Relaxed surfaces of MoTi4Sn3 (P-31m)

Miller indices refer to the conventional cell with roughly a = 8.0 Å, c = 5.4 Å. A slab's termination, or an adsorbate's site, needn't be the most stable one. Unless it was free, the lattice is the bulk crystal's, which may come from another functional.

A (0001) slab (4 Mo, 12 Sn and 16 Ti atoms), relaxed in r2SCAN:
32
Lattice="8.0242 0 0 -4.0121 6.9491 0 0 0 25.4316" pbc="T T F"
Ti 4.012 2.316 7.601
Sn -1.5 2.913 8.457
Sn 2.24 4.194 8.457
Sn -0.74 6.792 8.457
Ti 6.314 0.069 8.957
Ti 0.914 1.446 8.957
Ti 4.807 5.434 8.957
Mo 4.012 2.316 9.999
Mo 0 4.633 10.091
Ti -1.009 1.781 11.195
Ti 2.974 5.185 11.195
Ti -1.966 6.932 11.195
Sn 4.906 0.016 11.4
Sn 1.573 2.693 11.4
Sn 5.557 4.24 11.4
Ti 4.012 2.316 12.747
Ti 0 4.633 12.684
Sn -1.545 2.709 14.032
Sn 2.439 4.256 14.032
Sn -0.893 6.933 14.032
Ti 5.978 0.017 14.236
Ti 1.038 1.764 14.236
Ti 5.021 5.169 14.236
Mo 4.012 2.316 15.34
Mo 0 4.633 15.433
Ti -0.795 1.515 16.474
Ti 3.098 5.503 16.474
Ti -2.302 6.88 16.474
Sn 4.752 0.157 16.974
Sn 1.772 2.755 16.974
Sn 5.512 4.037 16.974
Ti 0 4.633 17.83

A (0001) slab with Cl added as an adsorbate (1 Cl, 4 Mo, 12 Sn and 16 Ti atoms), relaxed in r2SCAN with the first 23 atoms held:
33
Lattice="8.0242 0 0 -4.0121 6.9491 0 0 0 25.4316" pbc="T T F"
Ti 4.012 2.316 6.351
Sn -1.5 2.913 7.207
Sn 2.24 4.194 7.207
Sn -0.74 6.792 7.207
Ti 6.314 0.069 7.707
Ti 0.914 1.446 7.707
Ti 4.807 5.434 7.707
Mo 4.012 2.316 8.749
Mo 0 4.633 8.841
Ti -1.009 1.781 9.945
Ti 2.974 5.185 9.945
Ti -1.966 6.932 9.945
Sn 4.906 0.016 10.15
Sn 1.573 2.693 10.15
Sn 5.557 4.24 10.15
Ti 0 4.633 11.434
Ti 4.012 2.316 11.497
Sn -1.545 2.709 12.782
Sn 2.439 4.256 12.782
Sn -0.893 6.933 12.782
Ti 5.978 0.017 12.986
Ti 1.038 1.764 12.986
Ti 5.021 5.169 12.986
Mo 4.012 2.317 14.092
Mo 0 4.633 14.159
Ti -0.858 1.687 15.282
Ti 2.981 5.363 15.282
Ti -2.123 6.85 15.282
Sn 4.728 0.153 15.703
Sn 1.781 2.779 15.703
Sn 5.527 4.018 15.703
Ti 0 4.633 16.577
Cl 0 0.001 16.884

A (0001) slab with Cl added as an adsorbate (1 Cl, 4 Mo, 12 Sn and 16 Ti atoms), relaxed in r2SCAN with the first 23 atoms held:
33
Lattice="8.0242 0 0 -4.0121 6.9491 0 0 0 25.4316" pbc="T T F"
Ti 4.012 2.316 6.351
Sn -1.5 2.913 7.207
Sn 2.24 4.194 7.207
Sn -0.74 6.792 7.207
Ti 6.314 0.069 7.707
Ti 0.914 1.446 7.707
Ti 4.807 5.434 7.707
Mo 4.012 2.316 8.749
Mo 0 4.633 8.841
Ti -1.009 1.781 9.945
Ti 2.974 5.185 9.945
Ti -1.966 6.932 9.945
Sn 4.906 0.016 10.15
Sn 1.573 2.693 10.15
Sn 5.557 4.24 10.15
Ti 0 4.633 11.434
Ti 4.012 2.316 11.497
Sn -1.545 2.709 12.782
Sn 2.439 4.256 12.782
Sn -0.893 6.933 12.782
Ti 5.978 0.017 12.986
Ti 1.038 1.764 12.986
Ti 5.021 5.169 12.986
Mo 4.039 2.314 14.096
Mo -0.026 4.612 14.213
Ti 1.679 0.017 15.214
Ti 3.088 5.583 15.215
Ti -0.806 1.691 15.468
Sn 1.835 2.832 15.635
Sn 5.455 4.185 15.623
Sn 4.723 0.093 15.719
Ti -0.033 4.467 16.718
Cl -0.841 2.506 17.9

A (0001) slab with Cl added as an adsorbate (1 Cl, 4 Mo, 12 Sn and 16 Ti atoms), relaxed in r2SCAN with the first 23 atoms held:
33
Lattice="8.0242 0 0 -4.0121 6.9491 0 0 0 25.4316" pbc="T T F"
Ti 4.012 2.316 6.351
Sn -1.5 2.913 7.207
Sn 2.24 4.194 7.207
Sn -0.74 6.792 7.207
Ti 6.314 0.069 7.707
Ti 0.914 1.446 7.707
Ti 4.807 5.434 7.707
Mo 4.012 2.316 8.749
Mo 0 4.633 8.841
Ti -1.009 1.781 9.945
Ti 2.974 5.185 9.945
Ti -1.966 6.932 9.945
Sn 4.906 0.016 10.15
Sn 1.573 2.693 10.15
Sn 5.557 4.24 10.15
Ti 0 4.633 11.434
Ti 4.012 2.316 11.497
Sn -1.545 2.709 12.782
Sn 2.439 4.256 12.782
Sn -0.893 6.933 12.782
Ti 5.978 0.017 12.986
Ti 1.038 1.764 12.986
Ti 5.021 5.169 12.986
Mo 4.012 2.316 14.127
Mo 0 4.633 14.139
Ti -0.81 1.5 15.238
Ti 3.119 5.498 15.238
Ti -2.309 6.902 15.238
Sn 4.756 0.088 15.677
Sn 1.71 2.786 15.677
Sn 5.57 4.075 15.678
Ti 0.001 4.633 16.819
Cl 0.005 4.632 19.04

A (0001) slab with OH added as an adsorbate (1 H, 4 Mo, 1 O, 12 Sn and 16 Ti atoms), relaxed in r2SCAN with the first 23 atoms held:
34
Lattice="8.0242 0 0 -4.0121 6.9491 0 0 0 25.4316" pbc="T T F"
Ti 4.012 2.316 6.351
Sn -1.5 2.913 7.207
Sn 2.24 4.194 7.207
Sn -0.74 6.792 7.207
Ti 6.314 0.069 7.707
Ti 0.914 1.446 7.707
Ti 4.807 5.434 7.707
Mo 4.012 2.316 8.749
Mo 0 4.633 8.841
Ti -1.009 1.781 9.945
Ti 2.974 5.185 9.945
Ti -1.966 6.932 9.945
Sn 4.906 0.016 10.15
Sn 1.573 2.693 10.15
Sn 5.557 4.24 10.15
Ti 0 4.633 11.434
Ti 4.012 2.316 11.497
Sn -1.545 2.709 12.782
Sn 2.439 4.256 12.782
Sn -0.893 6.933 12.782
Ti 5.978 0.017 12.986
Ti 1.038 1.764 12.986
Ti 5.021 5.169 12.986
Mo 4.012 2.316 14.08
Mo 0 4.633 14.147
Ti -0.835 1.601 15.249
Ti 3.043 5.426 15.249
Ti -2.208 6.872 15.249
Sn 4.693 0.164 15.728
Sn 1.808 2.803 15.728
Sn 5.535 3.982 15.728
O 0 0 16.255
Ti 0 4.633 16.55
H 0 0 17.22
